Relaxed structures: P42/nmc ZrO2(001) on R-3m NaN3(01-12)

3 cells of ZrO2(001) on 2 of NaN3(01-12), with [100] along [2-1-10]; the film is strained by +1.6% and −1.2% in the plane and +0.1% along its normal. The learned potential PET-MAD placed the film on the substrate, for up to three pairs of terminations. DFT then relaxed up to 6 Å on each side of the interface, with the rest of the substrate held and the rest of the film rigid, and the same atoms of each slab alone.

The interface (42 N, 14 Na, 42 O and 21 Zr atoms), relaxed in r2SCAN+rVV10:
119
Lattice="3.5514 0 0 0 10.9642 0 0 0 50.4" pbc="T T F"
N 1.761 2.361 6.583
N 1.761 7.843 6.583
N 1.766 1.232 6.876
Na 3.541 3.949 6.919
N 1.766 6.714 6.876
Na 3.541 9.431 6.919
N 1.77 0.092 7.171
N 1.77 5.574 7.171
N 3.541 3.57 9.359
N 3.541 9.052 9.359
N 3.547 2.465 9.743
Na 1.772 5.209 9.694
N 3.547 7.947 9.743
Na 1.772 10.691 9.694
N 0.003 1.359 10.13
N 0.003 6.841 10.13
N 1.776 4.715 12.135
N 1.776 10.197 12.135
Na 0 0.881 12.576
N 1.776 3.622 12.576
Na 0 6.363 12.576
N 1.776 9.104 12.576
N 1.776 2.528 13.017
N 1.776 8.01 13.017
N 0 0.383 14.987
N 0 5.865 14.987
Na 1.776 2.031 15.428
N 0 4.772 15.428
Na 1.776 7.513 15.428
N 0 10.254 15.428
N 0 3.679 15.869
N 0 9.161 15.869
N 1.776 1.534 17.84
N 1.776 7.016 17.84
N 1.776 0.44 18.281
Na 0 3.181 18.281
N 1.776 5.922 18.281
Na 0 8.664 18.281
N 1.776 4.829 18.722
N 1.776 10.311 18.722
N 0.009 2.599 20.692
N 3.547 8.193 20.697
Na 1.786 4.295 21.078
N 0.004 7.092 21.103
Na 1.774 9.878 21.193
N 0.004 1.592 21.293
N 0.013 5.99 21.508
N 3.55 0.582 21.895
N 1.793 3.733 23.36
N 1.78 9.229 23.507
Na 0.013 5.543 23.935
N 1.784 8.127 23.916
Na 0.005 10.574 24.324
N 1.789 3.302 24.442
N 1.789 7.049 24.362
N 1.785 2.945 25.558
O 0.01 0.86 26.217
O 0.011 5.072 26.186
O 0.011 8.764 26.183
Zr 1.786 1.25 27.184
Zr 1.787 4.844 27.174
Zr 1.787 8.561 27.175
O 1.787 6.717 28.049
O 1.787 10.365 28.125
O 1.788 3.055 28.193
O 0.012 1.253 28.789
O 0.012 4.882 28.788
O 0.012 8.537 28.79
Zr 0.014 6.705 29.745
Zr 0.013 3.057 29.793
Zr 0.013 10.366 29.752
O 1.789 3.135 30.828
O 1.789 6.785 30.765
O 1.789 10.443 30.786
O 0.014 1.313 31.361
O 0.014 4.978 31.362
O 0.014 8.625 31.363
Zr 1.789 1.276 32.399
Zr 1.789 4.931 32.399
Zr 1.789 8.586 32.399
O 1.789 3.104 33.421
O 1.789 6.758 33.421
O 1.789 10.413 33.421
O 0.014 1.276 33.96
O 0.014 4.931 33.96
O 0.014 8.586 33.96
Zr 0.014 3.104 34.982
Zr 0.014 6.759 34.982
Zr 0.014 10.413 34.982
O 1.789 3.104 36.037
O 1.789 6.758 36.037
O 1.789 10.413 36.037
O 0.014 1.276 36.551
O 0.014 4.931 36.551
O 0.014 8.586 36.551
Zr 1.789 1.276 37.607
Zr 1.789 4.931 37.607
Zr 1.789 8.586 37.607
O 1.787 3.104 38.594
O 1.787 6.759 38.594
O 1.787 10.414 38.594
O 0.007 1.278 39.216
O 0.007 4.932 39.216
O 0.007 8.587 39.216
Zr 3.55 3.105 40.198
Zr 3.55 6.76 40.198
Zr 3.55 10.415 40.198
O 1.776 3.115 41.186
O 1.776 6.77 41.186
O 1.776 10.425 41.186
O 0.001 1.29 41.919
O 0.001 4.944 41.919
O 0.001 8.599 41.919
Zr 1.776 1.284 42.874
Zr 1.776 4.939 42.874
Zr 1.776 8.594 42.874
O 1.774 3.114 43.794
O 1.774 6.769 43.794
O 1.774 10.423 43.794

The strained slab of P42/nmc ZrO2(001) alone (42 O and 21 Zr atoms), relaxed in r2SCAN+rVV10:
63
Lattice="3.5514 0 0 0 10.9642 0 0 0 30.72" pbc="T T F"
O 3.551 1.224 6.563
O 0.009 4.879 6.563
O 0.025 8.534 6.563
Zr 1.772 1.226 7.523
Zr 1.783 4.881 7.523
Zr 1.804 8.536 7.523
O 1.786 3.054 8.432
O 1.79 6.709 8.432
O 1.788 10.364 8.433
O 0.018 1.236 9.178
O 0.015 4.891 9.178
O 0.01 8.546 9.178
Zr 0.022 3.048 10.126
Zr 0.02 6.703 10.126
Zr 0.02 10.358 10.127
O 1.796 3.19 11.139
O 1.796 6.844 11.139
O 1.796 10.499 11.139
O 0.022 1.371 11.754
O 0.022 5.026 11.754
O 0.022 8.681 11.754
Zr 1.798 1.223 12.776
Zr 1.798 4.878 12.776
Zr 1.798 8.532 12.776
O 1.798 3.05 13.798
O 1.798 6.705 13.798
O 1.798 10.36 13.798
O 0.023 1.223 14.337
O 0.023 4.878 14.337
O 0.023 8.532 14.337
Zr 0.023 3.05 15.359
Zr 0.023 6.705 15.359
Zr 0.023 10.36 15.359
O 1.798 3.05 16.414
O 1.798 6.705 16.414
O 1.798 10.36 16.414
O 0.023 1.223 16.929
O 0.023 4.878 16.929
O 0.023 8.532 16.929
Zr 1.798 1.223 17.984
Zr 1.798 4.878 17.984
Zr 1.798 8.532 17.984
O 1.796 3.051 18.971
O 1.796 6.705 18.971
O 1.796 10.36 18.971
O 0.016 1.224 19.593
O 0.016 4.879 19.593
O 0.016 8.534 19.593
Zr 0.008 3.052 20.576
Zr 0.008 6.706 20.576
Zr 0.008 10.361 20.576
O 1.785 3.062 21.563
O 1.785 6.716 21.563
O 1.785 10.371 21.563
O 0.01 1.236 22.296
O 0.01 4.891 22.296
O 0.01 8.546 22.296
Zr 1.785 1.231 23.252
Zr 1.785 4.886 23.252
Zr 1.785 8.54 23.252
O 1.783 3.06 24.172
O 1.783 6.715 24.172
O 1.783 10.37 24.172
